Relaxed structures: In0.125Ga0.875P/Al0.4375Ga0.5625As0.625P0.375 on GaP(001)

Each layer is strained to the substrate's lattice, and an alloy is one quasirandom cell.

Bulk Al0.4375Ga0.5625As0.625P0.375, strained in its (001) plane (7 Al, 10 As, 9 Ga and 6 P atoms), relaxed in r2SCAN+rVV10:
32
Lattice="7.6863 0 0 0 7.6863 0 0 0 11.4148" pbc="T T T"
Al 7.636 0.004 0.741
Al 3.897 0.003 0.765
Ga 3.846 3.838 0.8
Al 7.683 3.84 0.783
P 5.78 0.002 2.174
P 1.91 3.845 2.16
P 5.776 3.843 2.162
As 1.911 7.685 2.165
Ga 5.804 1.93 3.536
Al 5.806 5.76 3.538
Ga 1.879 1.974 3.58
Al 1.878 5.714 3.583
As 3.857 1.938 4.974
P 7.67 1.936 4.968
As 3.856 5.747 4.973
P 7.671 5.745 4.975
Al 7.684 0 6.32
Ga 3.844 -0.001 6.402
Ga 7.639 3.836 6.372
Ga 3.894 3.842 6.451
As 5.785 0.002 7.825
As 1.906 3.847 7.822
P 5.784 3.844 7.823
As 1.899 7.685 7.822
Ga 5.769 1.974 9.233
Ga 5.77 5.715 9.237
Ga 1.916 1.925 9.281
Al 1.916 5.765 9.285
As 3.86 1.931 10.719
As 7.669 1.936 10.718
As 3.857 5.754 10.726
As 7.674 5.751 10.725

A superlattice of the two layers (12 Al, 13 As, 32 Ga, 4 In and 35 P atoms), relaxed in r2SCAN:
96
Lattice="7.6863 0 0 0 7.6863 0 0 0 33.7567" pbc="T T T"
Ga 0.015 3.862 0.632
In 0.027 7.667 0.608
Ga 3.831 3.868 0.723
Ga 3.816 7.664 0.716
P 5.789 3.937 2.003
P 1.902 3.845 2.086
P 5.697 7.585 2.069
P 1.985 0.002 2.17
Ga 1.927 1.94 3.503
In 5.768 1.933 3.487
Ga 1.924 5.749 3.498
Ga 5.764 5.747 3.493
P 3.845 5.75 4.868
P 0 5.763 4.872
P 0.093 1.921 4.955
P 3.758 1.929 4.951
Ga 0.017 3.86 6.274
Ga 3.83 3.858 6.258
Ga 0.018 7.668 6.275
Ga 3.828 7.667 6.263
P 5.749 3.844 7.606
P 1.94 3.856 7.628
P 1.927 7.673 7.65
P 5.762 7.685 7.627
Ga 1.94 1.936 8.988
Ga 5.747 1.936 8.988
Ga 1.939 5.751 8.988
Ga 5.746 5.75 8.986
P 0.003 2.009 10.313
P 0.011 5.682 10.292
P 3.841 1.917 10.397
P 3.828 5.768 10.374
Ga 0.025 3.861 11.748
Ga 3.825 3.858 11.749
In 0.02 7.677 11.779
Ga 3.823 7.67 11.768
P 5.766 3.931 13.065
P 1.929 3.844 13.167
P 5.662 7.592 13.186
P 2.023 0.004 13.271
Ga 1.953 1.948 14.595
In 5.744 1.956 14.585
Ga 1.947 5.742 14.587
Ga 5.739 5.725 14.57
P 7.679 5.751 15.925
P 0.097 1.931 16.02
P 3.849 5.734 15.99
P 3.756 1.948 16.086
Al 7.671 7.666 17.313
Al 0.015 3.861 17.35
Ga 3.822 3.863 17.427
Al 3.862 7.667 17.361
P 5.788 3.848 18.733
P 5.786 7.682 18.723
P 1.891 3.869 18.776
As 1.904 7.656 18.784
Ga 5.808 1.924 20.099
Al 5.811 5.764 20.11
Ga 1.874 1.973 20.16
Al 1.871 5.712 20.212
As 3.86 1.936 21.547
P 7.664 1.935 21.547
As 3.87 5.746 21.562
P 7.654 5.746 21.573
Al 7.679 0.004 22.903
Ga 3.847 0.002 22.986
Ga 3.896 3.838 23.033
Ga 7.632 3.832 22.958
As 5.788 0.004 24.407
As 1.903 3.846 24.406
P 5.782 3.841 24.411
As 1.895 7.683 24.4
Ga 5.772 1.971 25.814
Ga 5.774 5.718 25.819
Ga 1.912 1.92 25.862
Al 1.911 5.767 25.869
As 3.862 1.921 27.289
As 7.665 1.936 27.306
As 3.858 5.765 27.301
As 7.671 5.753 27.319
Al 3.904 0.007 28.766
Al 7.627 0.009 28.752
Ga 3.85 3.835 28.762
Al 7.678 3.837 28.79
P 1.933 3.836 30.128
As 1.914 0.014 30.154
P 5.774 0.008 30.199
P 5.751 3.844 30.151
Al 1.9 5.709 31.531
Al 5.78 5.746 31.545
Ga 1.904 1.986 31.576
Ga 5.782 1.952 31.556
P 7.683 2.026 32.927
P 0.011 5.656 32.885
As 3.846 1.929 33.035
As 3.823 5.76 32.986
